Relaxed structures from a DFT study of cyclo[CH2CH2CH2CHCH] adsorbed on Si-terminated TaSi2(10-12)

They can include metastable forms and reference structures, such as a clean host or a free molecule. Learned potentials proposed many of the starting structures, and made any amorphous part.

A slab (C5H8Si60Ta27), relaxed in rev-vdW-DF2 with the first 45 atoms held:
100
Lattice="14.3049 0 0 -4.6427 10.6756 0 0 0 25" pbc="T T F"
Si 10.787 1.638 6
Si 6.519 2.264 6.038
Si -0.298 5.197 6
Si 9.74 5.822 6.038
Si 2.923 8.755 6
Si -1.344 9.381 6.038
Si 13.721 0.529 6.488
Si 2.636 4.087 6.488
Si 5.857 7.646 6.488
Ta 8.317 0.564 6.88
Si 4.068 1.101 6.86
Ta 11.538 4.123 6.88
Si 7.289 4.66 6.86
Ta 0.454 7.681 6.88
Si 10.509 8.218 6.86
Ta 0.257 3.004 7.31
Ta 3.478 6.563 7.31
Ta 6.698 10.121 7.31
Ta 1.67 0.107 7.74
Ta 4.891 3.665 7.74
Ta 8.112 7.224 7.74
Si 9.069 3.049 7.759
Si -2.015 6.607 7.759
Si 1.205 10.166 7.759
Si 12.182 1.921 8.132
Si 1.098 5.48 8.132
Si 4.319 9.038 8.132
Si 6.761 2.045 8.581
Si 2.493 2.671 8.62
Si 9.981 5.604 8.581
Si 5.714 6.229 8.62
Si -1.103 9.162 8.581
Si 8.935 9.788 8.62
Si 9.695 0.936 9.069
Si -1.389 4.494 9.069
Si 1.831 8.053 9.069
Si 0.042 1.508 9.442
Si 3.263 5.067 9.442
Si 6.483 8.625 9.442
Ta 4.291 0.971 9.461
Ta 7.512 4.53 9.461
Ta 10.733 8.088 9.461
Ta 10.536 3.411 9.891
Ta -0.548 6.97 9.891
Ta 2.672 10.528 9.891
Ta 11.944 0.515 10.298
Si 5.055 3.471 10.302
Ta 0.87 4.074 10.304
Si 8.27 7.004 10.309
Ta 4.086 7.623 10.291
Si -2.838 10.553 10.28
Si 8.188 2.323 10.684
Si 11.402 5.884 10.696
Si 0.322 9.432 10.687
Si 12.781 3.077 11.168
Si 1.691 6.627 11.169
Si 4.91 10.191 11.166
Si 2.687 2.477 11.315
Si 5.929 6.034 11.254
Si 9.129 9.574 11.255
Si 5.652 1.364 11.745
Si 8.886 4.929 11.707
Si -2.224 8.464 11.709
Ta 0.296 1.407 12.021
Ta 3.526 4.984 12.018
Ta 6.726 8.527 12.026
Si 10.397 1.924 12.191
Si -0.692 5.483 12.22
Ta 3.285 0.204 12.29
Ta 6.572 3.801 12.342
Si 2.526 9.075 12.258
Ta 9.763 7.347 12.381
Ta 7.941 0.935 12.812
Ta 11.138 4.47 12.835
Ta 0.045 8.025 12.815
Si 12.199 0.273 12.939
Si 4.325 7.391 12.936
Si 1.116 3.84 12.955
Si 7.378 6.228 13.233
Si -3.721 9.789 13.216
Si 4.269 2.733 13.28
Si 12.762 2.636 13.574
Si 8.87 3.32 13.615
Si 1.701 6.233 13.579
Si -2.213 6.88 13.63
Si 4.905 9.768 13.567
Si 0.862 10.456 13.63
C 4.514 2.142 15.116
C 5.439 0.876 15.264
H -1.725 10.417 15.292
H 2.291 2.096 15.373
H 6.456 1.18 15.559
H 5.018 3.004 15.587
C 3.211 1.808 15.906
C 3.278 0.302 16.177
H 0.377 9.632 16.318
C 4.767 0.028 16.374
H 3.217 2.362 16.859
H -1.987 10.662 17.027
H 5.094 0.395 17.363

A slab (C5H8Si60Ta27), relaxed in rev-vdW-DF2 with the first 45 atoms held:
100
Lattice="14.3049 0 0 -4.6427 10.6756 0 0 0 25" pbc="T T F"
Si 10.787 1.638 6
Si 6.519 2.264 6.038
Si -0.298 5.197 6
Si 9.74 5.822 6.038
Si 2.923 8.755 6
Si -1.344 9.381 6.038
Si 13.721 0.529 6.488
Si 2.636 4.087 6.488
Si 5.857 7.646 6.488
Ta 8.317 0.564 6.88
Si 4.068 1.101 6.86
Ta 11.538 4.123 6.88
Si 7.289 4.66 6.86
Ta 0.454 7.681 6.88
Si 10.509 8.218 6.86
Ta 0.257 3.004 7.31
Ta 3.478 6.563 7.31
Ta 6.698 10.121 7.31
Ta 1.67 0.107 7.74
Ta 4.891 3.665 7.74
Ta 8.112 7.224 7.74
Si 9.069 3.049 7.759
Si -2.015 6.607 7.759
Si 1.205 10.166 7.759
Si 12.182 1.921 8.132
Si 1.098 5.48 8.132
Si 4.319 9.038 8.132
Si 6.761 2.045 8.581
Si 2.493 2.671 8.62
Si 9.981 5.604 8.581
Si 5.714 6.229 8.62
Si -1.103 9.162 8.581
Si 8.935 9.788 8.62
Si 9.695 0.936 9.069
Si -1.389 4.494 9.069
Si 1.831 8.053 9.069
Si 0.042 1.508 9.442
Si 3.263 5.067 9.442
Si 6.483 8.625 9.442
Ta 4.291 0.971 9.461
Ta 7.512 4.53 9.461
Ta 10.733 8.088 9.461
Ta 10.536 3.411 9.891
Ta -0.548 6.97 9.891
Ta 2.672 10.528 9.891
Ta 11.955 0.516 10.303
Si 5.047 3.443 10.308
Ta 0.867 4.064 10.29
Si 8.255 6.999 10.297
Ta 4.084 7.632 10.298
Si -2.805 10.572 10.308
Si 8.181 2.328 10.695
Si 11.402 5.878 10.686
Si 0.321 9.445 10.687
Si 12.773 3.079 11.173
Si 5.918 6.018 11.245
Si 1.699 6.632 11.166
Si 4.913 10.204 11.173
Si 2.707 2.464 11.257
Si 9.135 9.581 11.283
Si 5.656 1.369 11.716
Si 8.864 4.922 11.71
Si -2.223 8.472 11.774
Ta 0.284 1.432 12.014
Ta 3.513 4.964 12.025
Ta 6.723 8.53 12.019
Si 10.393 1.921 12.219
Si -0.669 5.492 12.229
Si 2.547 9.04 12.199
Ta 9.748 7.33 12.337
Ta 3.342 0.233 12.375
Ta 6.545 3.794 12.378
Ta 7.916 0.919 12.838
Ta 11.132 4.471 12.818
Ta 0.086 8.041 12.805
Si 12.2 0.269 12.947
Si 1.115 3.828 12.933
Si 4.349 7.383 12.941
Si 4.15 2.669 13.243
Si 7.337 6.233 13.241
Si -3.661 9.896 13.23
Si 12.762 2.654 13.583
Si 8.876 3.323 13.625
Si 1.683 6.195 13.568
Si 4.877 9.745 13.574
Si 1.014 10.42 13.611
Si -2.261 6.846 13.659
H 9.522 7.867 14.385
C 10.26 8.7 14.688
C -2.784 7.941 15.184
H -1.993 8.661 15.457
H 8.48 9.201 15.881
C 9.576 9.238 15.974
H -4.454 10.293 16.134
H 10.367 6.382 16.155
C 10.988 7.248 16.444
H -2.514 6.877 17.097
C 10.119 8.334 17.119
H 9.307 7.894 17.714
H -3.567 8.933 17.804

A slab (C5H8Si60Ta27), relaxed in rev-vdW-DF2 with the first 45 atoms held:
100
Lattice="14.3049 0 0 -4.6427 10.6756 0 0 0 25" pbc="T T F"
Si 10.787 1.638 6
Si 6.519 2.264 6.038
Si -0.298 5.197 6
Si 9.74 5.822 6.038
Si 2.923 8.755 6
Si -1.344 9.381 6.038
Si 13.721 0.529 6.488
Si 2.636 4.087 6.488
Si 5.857 7.646 6.488
Ta 8.317 0.564 6.88
Si 4.068 1.101 6.86
Ta 11.538 4.123 6.88
Si 7.289 4.66 6.86
Ta 0.454 7.681 6.88
Si 10.509 8.218 6.86
Ta 0.257 3.004 7.31
Ta 3.478 6.563 7.31
Ta 6.698 10.121 7.31
Ta 1.67 0.107 7.74
Ta 4.891 3.665 7.74
Ta 8.112 7.224 7.74
Si 9.069 3.049 7.759
Si -2.015 6.607 7.759
Si 1.205 10.166 7.759
Si 12.182 1.921 8.132
Si 1.098 5.48 8.132
Si 4.319 9.038 8.132
Si 6.761 2.045 8.581
Si 2.493 2.671 8.62
Si 9.981 5.604 8.581
Si 5.714 6.229 8.62
Si -1.103 9.162 8.581
Si 8.935 9.788 8.62
Si 9.695 0.936 9.069
Si -1.389 4.494 9.069
Si 1.831 8.053 9.069
Si 0.042 1.508 9.442
Si 3.263 5.067 9.442
Si 6.483 8.625 9.442
Ta 4.291 0.971 9.461
Ta 7.512 4.53 9.461
Ta 10.733 8.088 9.461
Ta 10.536 3.411 9.891
Ta -0.548 6.97 9.891
Ta 2.672 10.528 9.891
Ta 11.943 0.514 10.3
Si 5.049 3.469 10.298
Ta 0.862 4.072 10.301
Si 8.272 7.01 10.308
Ta 4.084 7.629 10.3
Si -2.837 10.555 10.284
Si 8.185 2.32 10.695
Si 11.401 5.885 10.696
Si 0.324 9.429 10.687
Si 12.778 3.072 11.166
Si 1.697 6.616 11.169
Si 4.905 10.199 11.167
Si 2.69 2.482 11.296
Si 5.926 6.042 11.252
Si 9.135 9.579 11.27
Si 5.665 1.37 11.684
Si 8.891 4.936 11.691
Si -2.22 8.47 11.709
Ta 0.299 1.406 12.022
Ta 3.535 4.964 12.027
Ta 6.721 8.534 12.026
Si 10.377 1.926 12.19
Si -0.689 5.473 12.216
Si 2.523 9.059 12.238
Ta 3.287 0.228 12.307
Ta 6.57 3.818 12.326
Ta 9.766 7.35 12.382
Ta 11.133 4.464 12.831
Ta 0.046 8.002 12.815
Si 12.194 0.278 12.94
Ta 7.912 0.936 12.859
Si 1.121 3.821 12.957
Si 4.337 7.377 12.952
Si 7.391 6.231 13.222
Si -3.691 9.785 13.233
Si 4.325 2.669 13.306
Si 12.777 2.647 13.573
Si 8.864 3.359 13.618
Si 1.695 6.203 13.576
Si -2.216 6.873 13.624
Si 4.903 9.773 13.561
Si 0.86 10.401 13.551
H 7.103 1.389 14.857
C 6.069 0.927 14.958
C 5.054 2.124 15.046
H 5.597 3.009 15.434
H 3.383 0.892 15.699
C 4.07 1.647 16.125
H 1.084 9.834 16.251
C 6.031 0.213 16.352
H 3.457 2.467 16.527
H 7.025 0.215 16.823
C 4.987 1 17.173
H 5.483 1.79 17.759
H 4.443 0.355 17.878

A slab (C5H8Si60Ta27), relaxed in rev-vdW-DF2 with the first 45 atoms held:
100
Lattice="14.3049 0 0 -4.6427 10.6756 0 0 0 25" pbc="T T F"
Si 10.787 1.638 6
Si 6.519 2.264 6.038
Si -0.298 5.197 6
Si 9.74 5.822 6.038
Si 2.923 8.755 6
Si -1.344 9.381 6.038
Si 13.721 0.529 6.488
Si 2.636 4.087 6.488
Si 5.857 7.646 6.488
Ta 8.317 0.564 6.88
Si 4.068 1.101 6.86
Ta 11.538 4.123 6.88
Si 7.289 4.66 6.86
Ta 0.454 7.681 6.88
Si 10.509 8.218 6.86
Ta 0.257 3.004 7.31
Ta 3.478 6.563 7.31
Ta 6.698 10.121 7.31
Ta 1.67 0.107 7.74
Ta 4.891 3.665 7.74
Ta 8.112 7.224 7.74
Si 9.069 3.049 7.759
Si -2.015 6.607 7.759
Si 1.205 10.166 7.759
Si 12.182 1.921 8.132
Si 1.098 5.48 8.132
Si 4.319 9.038 8.132
Si 6.761 2.045 8.581
Si 2.493 2.671 8.62
Si 9.981 5.604 8.581
Si 5.714 6.229 8.62
Si -1.103 9.162 8.581
Si 8.935 9.788 8.62
Si 9.695 0.936 9.069
Si -1.389 4.494 9.069
Si 1.831 8.053 9.069
Si 0.042 1.508 9.442
Si 3.263 5.067 9.442
Si 6.483 8.625 9.442
Ta 4.291 0.971 9.461
Ta 7.512 4.53 9.461
Ta 10.733 8.088 9.461
Ta 10.536 3.411 9.891
Ta -0.548 6.97 9.891
Ta 2.672 10.528 9.891
Ta 11.947 0.514 10.301
Si 5.051 3.451 10.308
Ta 0.864 4.071 10.3
Si 8.247 6.996 10.284
Ta 4.079 7.631 10.3
Si -2.815 10.586 10.298
Si 8.18 2.326 10.696
Si 11.408 5.87 10.687
Si 0.322 9.436 10.695
Si 12.781 3.057 11.169
Si 1.684 6.64 11.167
Si 4.915 10.189 11.166
Si 2.706 2.483 11.252
Si 5.914 6.021 11.27
Si 9.131 9.599 11.297
Si 5.67 1.377 11.692
Si 8.864 4.911 11.709
Si -2.199 8.487 11.684
Ta 0.314 1.406 12.027
Ta 3.5 4.976 12.026
Ta 6.741 8.523 12.022
Si 10.395 1.914 12.216
Si -0.697 5.5 12.238
Si 2.514 9.042 12.19
Ta 3.349 0.259 12.326
Ta 9.727 7.344 12.306
Ta 6.545 3.792 12.382
Ta 7.912 0.905 12.831
Ta 11.13 4.443 12.814
Si 4.331 7.395 12.94
Ta 0.048 8.053 12.86
Si 12.205 0.263 12.957
Si 1.117 3.818 12.952
Si 4.17 2.673 13.223
Si 7.393 6.226 13.233
Si -3.539 9.786 13.305
Si -2.362 6.841 13.549
Si 12.779 2.645 13.576
Si 8.868 3.314 13.624
Si 1.682 6.214 13.562
Si 4.913 9.764 13.573
Si 1 10.476 13.618
H -0.769 8.5 14.865
C -1.803 8.04 14.961
C -2.82 9.235 15.047
H -2.28 10.12 15.441
H 9.81 8 15.685
C 10.495 8.754 16.117
H -2.156 6.265 16.243
C -1.851 7.319 16.352
H 9.879 9.572 16.52
H -0.86 7.317 16.829
C -2.9 8.103 17.169
H -2.407 8.89 17.761
H 10.856 7.455 17.867

A slab (C5H8Si60Ta27), relaxed in rev-vdW-DF2 with the first 45 atoms held:
100
Lattice="14.3049 0 0 -4.6427 10.6756 0 0 0 25" pbc="T T F"
Si 10.787 1.638 6
Si 6.519 2.264 6.038
Si -0.298 5.197 6
Si 9.74 5.822 6.038
Si 2.923 8.755 6
Si -1.344 9.381 6.038
Si 13.721 0.529 6.488
Si 2.636 4.087 6.488
Si 5.857 7.646 6.488
Ta 8.317 0.564 6.88
Si 4.068 1.101 6.86
Ta 11.538 4.123 6.88
Si 7.289 4.66 6.86
Ta 0.454 7.681 6.88
Si 10.509 8.218 6.86
Ta 0.257 3.004 7.31
Ta 3.478 6.563 7.31
Ta 6.698 10.121 7.31
Ta 1.67 0.107 7.74
Ta 4.891 3.665 7.74
Ta 8.112 7.224 7.74
Si 9.069 3.049 7.759
Si -2.015 6.607 7.759
Si 1.205 10.166 7.759
Si 12.182 1.921 8.132
Si 1.098 5.48 8.132
Si 4.319 9.038 8.132
Si 6.761 2.045 8.581
Si 2.493 2.671 8.62
Si 9.981 5.604 8.581
Si 5.714 6.229 8.62
Si -1.103 9.162 8.581
Si 8.935 9.788 8.62
Si 9.695 0.936 9.069
Si -1.389 4.494 9.069
Si 1.831 8.053 9.069
Si 0.042 1.508 9.442
Si 3.263 5.067 9.442
Si 6.483 8.625 9.442
Ta 4.291 0.971 9.461
Ta 7.512 4.53 9.461
Ta 10.733 8.088 9.461
Ta 10.536 3.411 9.891
Ta -0.548 6.97 9.891
Ta 2.672 10.528 9.891
Ta 11.95 0.528 10.307
Si 5.041 3.439 10.31
Ta 0.861 4.07 10.304
Si 8.261 6.997 10.312
Ta 4.086 7.632 10.297
Si -2.822 10.569 10.312
Si 8.174 2.328 10.695
Si 11.395 5.889 10.71
Si 0.319 9.444 10.693
Si 12.789 3.143 11.223
Si 1.694 6.64 11.164
Si 9.16 9.564 11.223
Si 4.918 10.208 11.18
Si 2.699 2.46 11.262
Si 5.913 6.009 11.257
Si 5.648 1.36 11.713
Si 8.88 4.916 11.714
Si -2.205 8.495 11.679
Ta 0.281 1.401 12.013
Ta 3.501 4.966 12.025
Ta 6.716 8.505 12.019
Si -0.686 5.498 12.202
Si 2.542 9.046 12.205
Si 10.431 1.925 12.253
Ta 3.323 0.236 12.387
Ta 6.543 3.785 12.374
Ta 9.766 7.351 12.379
Ta 7.913 0.916 12.84
Ta 0.052 8.05 12.838
Si 12.279 0.114 12.906
Si 1.112 3.829 12.943
Ta 11.157 4.521 12.937
Si 4.339 7.375 12.939
Si 4.151 2.666 13.243
Si 7.381 6.215 13.23
Si -3.704 9.776 13.235
Si 12.642 2.36 13.619
Si 8.824 3.311 13.599
Si 1.718 6.25 13.563
Si -2.225 6.953 13.592
Si 4.867 9.735 13.577
Si 1.002 10.435 13.619
C 11.948 4.173 15.133
H -0.381 5.133 15.215
C 12.358 2.69 15.435
H 10.963 4.396 15.589
H 11.489 2.086 15.747
C -1.272 4.987 15.852
H 0.171 2.547 15.996
H -1.627 5.992 16.133
C -0.811 2.705 16.475
C -0.878 4.125 17.061
H 13.372 1.917 17.232
H 0.07 4.442 17.522
H -1.665 4.182 17.831
